Relaxed surfaces of Sr2Ni2Zn (P-3m1)

Miller indices refer to the conventional cell with roughly a = 4.3 Å, c = 8.8 Å. A slab's termination, or an adsorbate's site, needn't be the most stable one. Unless it was free, the lattice is the bulk crystal's, which may come from another functional.

A (0001) slab (4 Ni, 4 Sr and 2 Zn atoms, net moment 0.1 μB), relaxed in r2SCAN+rVV10:
10
Lattice="4.1572 0 0 -2.0786 3.6002 0 0 0 29.0248" pbc="T T F"
Sr 0 2.4 7.778
Ni 2.079 1.2 9.825
Zn 0 0 10.19
Ni 0 2.4 10.546
Sr 2.079 1.2 12.663
Sr 0 2.4 16.362
Ni 2.079 1.2 18.479
Zn 0 0 18.835
Ni 0 2.4 19.2
Sr 2.079 1.2 21.247

A (11-21) slab (12 Ni, 12 Sr and 6 Zn atoms, net moment 0.3 μB), relaxed in r2SCAN+rVV10:
30
Lattice="7.2005 0 0 3.6002 8.9498 0 0 0 26.6514" pbc="T T F"
Sr 2.475 2.11 7.504
Zn 7.21 4.279 8.287
Ni 4.792 3.949 8.378
Ni 2.432 4.572 8.526
Sr 4.801 6.663 8.555
Sr 6.011 1.422 9.605
Ni 8.397 3.438 10.223
Zn 3.609 3.763 10.389
Ni 6.023 4.139 10.4
Sr 8.425 6.221 10.784
Sr 2.368 0.876 11.688
Ni 4.811 2.931 12.26
Zn 7.204 3.283 12.315
Ni 2.396 3.607 12.43
Sr 4.835 5.687 12.886
Sr 5.965 0.366 13.765
Ni 1.204 2.446 14.222
Zn 3.597 2.77 14.337
Ni 5.989 3.122 14.391
Sr 8.433 5.178 14.963
Sr 5.976 8.782 15.867
Ni 4.777 1.914 16.252
Zn 7.192 2.29 16.262
Ni 2.403 2.615 16.428
Sr 4.79 4.631 17.047
Ni 1.168 1.481 18.125
Sr 9.6 8.34 18.096
Ni 6.009 2.104 18.273
Zn 3.591 1.775 18.365
Sr 8.325 3.944 19.148

A (11-23) slab (14 Ni, 14 Sr and 7 Zn atoms, net moment 0.4 μB), relaxed in r2SCAN+rVV10:
35
Lattice="7.2005 0 0 3.6002 10.7081 0 0 0 28.4037" pbc="T T F"
Sr 2.541 1.963 7.6
Ni 4.824 3.187 9.118
Zn 7.229 3.553 9.145
Sr 6.062 0.419 9.346
Ni 2.446 3.75 9.508
Sr 4.762 5.71 10.143
Ni 1.211 2.018 10.609
Zn 3.623 2.273 10.911
Ni 6.043 2.636 11.063
Sr 6.041 9.872 11.077
Sr 8.42 4.44 12.156
Ni 4.834 0.796 12.334
Zn 7.218 1.114 12.509
Ni 2.396 1.401 12.762
Sr 9.62 8.603 12.785
Sr 4.831 3.165 13.908
Ni 4.787 10.33 14.005
Zn 7.2 10.615 14.202
Ni 6.014 0.192 14.399
Sr 5.969 7.357 14.496
Sr 1.18 1.919 15.619
Ni 8.405 9.121 15.641
Zn 3.583 9.408 15.894
Ni 5.967 9.726 16.07
Sr 2.381 6.083 16.248
Sr 4.759 0.65 17.327
Ni 4.758 7.886 17.34
Zn 7.178 8.249 17.492
Ni 9.589 8.505 17.794
Sr 6.039 4.812 18.26
Ni 8.355 6.772 18.896
Sr 4.738 10.103 19.058
Zn 3.572 6.969 19.258
Ni 5.977 7.335 19.286
Sr 8.26 8.56 20.804

A (11-22) slab (12 Ni, 12 Sr and 6 Zn atoms, net moment 0.5 μB), relaxed in r2SCAN+rVV10:
30
Lattice="7.2005 0 0 0 9.6468 0 0 0 26.8986" pbc="T T F"
Sr 2.557 1.979 7.59
Ni 4.821 3.578 8.794
Zn 0.031 3.92 8.764
Ni 2.446 4.172 9.06
Sr 4.77 6.227 9.421
Sr 6.061 0.887 9.546
Ni 1.221 2.687 10.483
Zn 3.625 3.009 10.725
Ni 6.038 3.392 10.82
Sr 2.43 9.566 11.448
Sr 1.221 5.334 11.586
Ni 4.818 1.824 12.402
Zn 0.012 2.139 12.505
Ni 2.402 2.45 12.691
Sr 5.975 8.621 13.343
Sr 4.826 4.402 13.556
Ni 1.199 0.927 14.208
Zn 3.588 1.237 14.393
Ni 5.983 1.553 14.496
Sr 2.379 7.69 15.312
Sr 1.17 3.458 15.45
Ni 4.763 9.631 16.079
Zn 7.176 0.368 16.173
Ni 2.379 0.69 16.416
Sr 4.739 2.489 17.353
Sr 6.031 6.796 17.478
Ni 1.154 8.852 17.839
Zn 3.569 9.103 18.135
Ni 5.98 9.445 18.104
Sr 1.043 1.398 19.309

A (22-43) slab (22 Ni, 22 Sr and 11 Zn atoms, net moment 0.9 μB), relaxed in r2SCAN+rVV10:
55
Lattice="7.2005 0 0 3.6002 18.4933 0 0 0 26.8433" pbc="T T F"
Sr 2.554 2.103 7.561
Sr 6.075 10.916 8.524
Ni 4.827 3.792 8.611
Zn 7.242 4.131 8.554
Ni 2.457 4.424 8.829
Sr 4.835 6.476 9.069
Zn 3.603 13.007 9.499
Sr 6.054 1.18 9.607
Ni 8.388 12.659 9.571
Ni 6.025 13.261 9.78
Sr 8.356 15.349 9.98
Ni 1.226 3.058 10.373
Zn 3.631 3.404 10.587
Ni 6.046 3.795 10.647
Sr 2.415 10.016 10.557
Sr 1.252 5.795 11.242
Ni 4.784 11.964 11.346
Sr 2.42 0.396 11.589
Zn 7.204 12.268 11.551
Ni 9.626 12.65 11.594
Sr 4.808 14.669 12.208
Ni 4.818 2.377 12.366
Zn 7.215 2.697 12.438
Ni 2.403 3.035 12.597
Sr 5.98 9.262 12.587
Sr 4.849 5.052 13.282
Ni 8.434 11.253 13.299
Zn 3.6 11.592 13.422
Ni 5.967 11.931 13.544
Sr 9.552 18.132 13.561
Ni 1.198 1.656 14.246
Sr 8.421 13.922 14.257
Zn 3.585 1.993 14.405
Ni 5.983 2.314 14.478
Sr 2.393 8.515 14.635
Ni 4.775 10.534 15.249
Sr 1.181 4.295 15.254
Zn 7.197 10.916 15.292
Ni 2.417 11.221 15.497
Sr 5.949 17.389 15.602
Ni 4.755 0.896 16.196
Zn 7.17 1.287 16.256
Sr 4.785 13.168 16.286
Ni 2.374 1.633 16.47
Sr 6.045 7.836 16.863
Ni 8.376 9.923 17.064
Sr 4.746 3.511 17.236
Zn 3.597 10.177 17.344
Ni 6.013 10.525 17.272
Sr 9.565 16.709 17.775
Ni 1.143 0.267 18.015
Ni 5.974 0.899 18.232
Zn 3.559 0.56 18.289
Sr 8.326 12.268 18.319
Sr 1.046 2.588 19.282

A (01-13) slab (10 Ni, 10 Sr and 5 Zn atoms, net moment 0.3 μB), relaxed in r2SCAN+rVV10 with the first 10 atoms held:
25
Lattice="4.1572 0 0 -2.0786 13.8721 0 0 0 27.5144" pbc="T T F"
Ni 2.079 7.191 12.138
Sr 0 11.75 12.219
Zn 0 8.338 12.628
Sr 0 4.925 13.037
Ni 2.079 9.484 13.117
Ni 0 9.994 14.397
Sr 0 0.681 14.478
Zn 2.079 11.141 14.887
Sr 2.079 7.728 15.296
Ni 0 12.287 15.377
Sr 0 5.864 7.671
Ni 2.079 3.947 8.793
Ni 0 4.291 9.893
Sr 2.079 8.864 9.93
Zn 2.079 5.518 10.45
Sr 2.079 1.961 10.663
Ni 0 6.69 10.831
Ni 2.079 12.778 16.686
Sr 2.079 3.618 16.828
Zn 2.079 0.084 17.092
Ni 0 1.278 17.527
Sr 0 10.599 17.567
Ni 2.079 1.688 18.843
Zn 0 2.722 19.411
Sr 2.079 13.488 19.824

A (10-13) slab (10 Ni, 10 Sr and 5 Zn atoms, net moment 1 μB), relaxed in r2SCAN+rVV10 with the first 14 atoms held:
25
Lattice="4.1572 0 0 2.0786 13.8721 0 0 0 29.0206" pbc="T T F"
Ni 2.079 13.078 12.138
Sr 4.157 8.519 12.219
Sr 4.157 2.406 12.284
Ni 4.157 11.719 12.364
Zn 2.079 10.997 13.381
Ni 4.157 10.275 14.397
Sr 2.079 5.716 14.478
Sr 4.157 13.475 14.543
Ni 2.079 8.916 14.624
Zn 4.157 8.194 15.64
Sr 4.157 2.913 16.737
Ni 2.079 7.472 16.656
Sr 2.079 10.672 16.802
Ni 4.157 6.113 16.883
Sr 2.079 0.476 7.739
Zn 4.157 2.81 9.153
Sr 2.079 11.377 9.939
Ni 4.157 0.587 10.019
Ni 2.079 1.986 9.972
Zn 4.157 13.756 11.097
Zn 2.079 5.451 17.914
Ni 2.079 3.427 19.011
Ni 4.157 4.598 18.956
Sr 4.157 7.795 19.082
Sr 2.079 4.862 21.272

A (01-12) slab (16 Ni, 16 Sr and 8 Zn atoms, net moment 0.2 μB), relaxed in r2SCAN+rVV10:
40
Lattice="8.3144 0 0 0 11.2972 0 0 0 26.4968" pbc="T T F"
Zn 0 3.532 7.709
Sr 4.157 6.439 7.8
Sr 0 6.672 7.996
Ni 2.031 4.453 8.566
Ni 6.283 4.453 8.566
Ni 4.157 4.576 9.767
Ni 0 4.545 9.865
Sr 2.113 2.113 10.001
Sr 6.201 2.113 10.001
Zn 2.085 5.615 10.578
Zn 6.229 5.615 10.578
Sr 2.094 9.002 10.745
Sr 6.22 9.002 10.745
Ni 4.157 6.623 11.232
Ni 0 6.675 11.189
Ni 2.079 6.896 12.593
Ni 6.235 6.896 12.593
Sr 4.157 4.433 12.971
Sr 0 4.473 12.989
Zn 0 7.957 13.227
Zn 4.157 7.929 13.27
Sr 4.157 0.116 13.507
Sr 0 0.157 13.526
Ni 2.078 8.99 13.903
Ni 6.236 8.99 13.903
Ni 4.157 9.211 15.308
Ni 0 9.263 15.265
Sr 2.063 6.885 15.752
Sr 6.251 6.885 15.752
Zn 2.072 10.271 15.918
Zn 6.242 10.271 15.918
Sr 2.044 2.477 16.495
Sr 6.27 2.477 16.495
Ni 4.157 0.045 16.632
Ni 0 0.014 16.73
Ni 2.126 0.136 17.931
Ni 6.188 0.136 17.931
Sr 4.157 9.215 18.501
Sr 0 9.447 18.697
Zn 4.157 1.057 18.788

A (22-41) slab (20 Ni, 20 Sr and 10 Zn atoms, net moment 0.5 μB), relaxed in r2SCAN+rVV10:
50
Lattice="7.2005 0 0 3.6002 17.5339 0 0 0 25.271" pbc="T T F"
Sr 2.495 2.085 7.519
Zn 7.241 4.348 8.003
Ni 4.821 4.007 8.144
Sr 4.813 6.708 8.051
Ni 2.463 4.663 8.218
Sr 2.405 10.672 8.498
Zn 7.172 12.969 9.006
Sr 4.783 15.359 9.037
Ni 4.749 12.645 9.139
Ni 9.594 13.268 9.213
Sr 6.042 1.661 9.702
Ni 1.217 3.727 10.029
Ni 6.06 4.469 10.12
Zn 3.638 4.073 10.163
Sr 8.462 6.559 10.293
Sr 5.94 10.286 10.686
Ni 8.352 12.345 11.028
Ni 5.992 13.098 11.124
Zn 3.571 12.717 11.163
Sr 8.402 15.184 11.282
Sr 2.395 1.376 11.828
Ni 4.866 3.46 12.09
Zn 7.234 3.839 12.138
Ni 2.403 4.201 12.18
Sr 4.861 6.283 12.431
Sr 2.339 10.019 12.84
Ni 4.797 12.101 13.091
Zn 7.167 12.463 13.133
Ni 9.535 12.842 13.181
Sr 4.805 14.926 13.443
Sr 5.999 1.117 13.989
Ni 1.208 3.204 14.147
Zn 3.63 3.584 14.108
Ni 6.049 3.957 14.243
Sr 1.261 6.016 14.585
Sr 5.939 9.743 14.978
Zn 3.562 12.229 15.108
Ni 8.341 11.833 15.151
Ni 5.983 12.575 15.242
Sr 8.359 14.641 15.569
Ni 4.807 3.033 16.058
Ni 2.452 3.656 16.132
Sr 2.417 0.943 16.234
Zn 7.229 3.333 16.265
Sr 4.795 5.629 16.773
Ni 4.738 11.639 17.053
Ni 9.579 12.294 17.127
Sr 2.387 9.594 17.22
Zn 7.16 11.953 17.268
Sr 4.705 14.217 17.752

A (10-12) slab (8 Ni, 8 Sr and 4 Zn atoms, net moment 1 μB), relaxed in r2SCAN+rVV10 with the first 9 atoms held:
20
Lattice="4.1572 0 0 0 11.2972 0 0 0 27.783" pbc="T T F"
Sr 0 3.72 11.76
Ni 0 0.555 12.258
Ni 2.079 10.566 12.751
Sr 2.079 7.401 13.248
Zn 0 10.062 13.892
Sr 2.079 1.425 14.535
Ni 2.079 9.557 15.032
Ni 0 8.271 15.525
Sr 0 5.107 16.023
Sr 2.079 0.893 7.706
Ni 2.079 2.756 9.63
Ni 0 1.62 9.928
Sr 0 9.731 10.44
Zn 2.079 0.988 11.106
Zn 2.079 7.837 16.689
Sr 0 10.413 17.333
Ni 0 7.356 17.883
Ni 2.079 6.006 18.211
Zn 0 5.365 19.185
Sr 2.079 7.935 20.097

A (21-35) slab (20 Ni, 20 Sr and 10 Zn atoms, net moment 0.3 μB), relaxed in r2SCAN+rVV10 with the first 23 atoms held:
50
Lattice="10.9989 0 0 -2.3569 11.0486 0 0 0 28.4362" pbc="T T F"
Sr 6.285 8.909 11.989
Zn 10.213 0.915 12.074
Sr 0.786 3.971 12.159
Ni 3.928 0.09 12.58
Ni 1.571 0.903 12.639
Zn 6.285 0.077 13.146
Sr 2.357 8.071 13.061
Sr 7.856 3.133 13.231
Ni 8.642 0.065 13.712
Ni 8.642 10.301 13.652
Sr 9.428 7.233 14.133
Zn 0 10.288 14.218
Sr 3.928 2.295 14.303
Ni 4.714 9.463 14.725
Ni 2.357 10.275 14.784
Sr 5.499 6.395 15.205
Zn 7.071 9.45 15.29
Sr 0 1.457 15.376
Ni 0.786 8.625 15.797
Ni -1.571 9.437 15.856
Sr 1.571 5.557 16.277
Sr 7.071 0.619 16.448
Zn 3.143 8.612 16.362
Sr 2.506 1.59 7.714
Sr 9.476 0.662 8.727
Ni 4.698 2.56 9.55
Ni 2.415 3.367 9.652
Sr 3.183 10.677 9.824
Zn 7.069 2.624 9.967
Ni 0.764 1.817 10.406
Ni 9.416 2.544 10.605
Sr 4.756 4.969 10.848
Sr -0.79 9.82 10.848
Zn 3.136 1.715 11.073
Ni 7.853 0.901 11.471
Ni 5.517 1.787 11.637
Ni 7.832 7.739 16.809
Ni 5.503 8.63 16.966
Zn -0.787 7.815 17.371
Sr 8.604 4.544 17.632
Sr 0.78 10.788 17.569
Ni 3.928 6.967 17.891
Ni 1.564 7.846 18.072
Zn 6.272 6.893 18.47
Sr 7.836 9.9 18.612
Ni -0.025 6.125 18.789
Ni 8.652 6.97 18.889
Zn 2.306 5.973 19.331
Sr 3.921 8.938 19.702
Sr -0.183 7.871 20.758
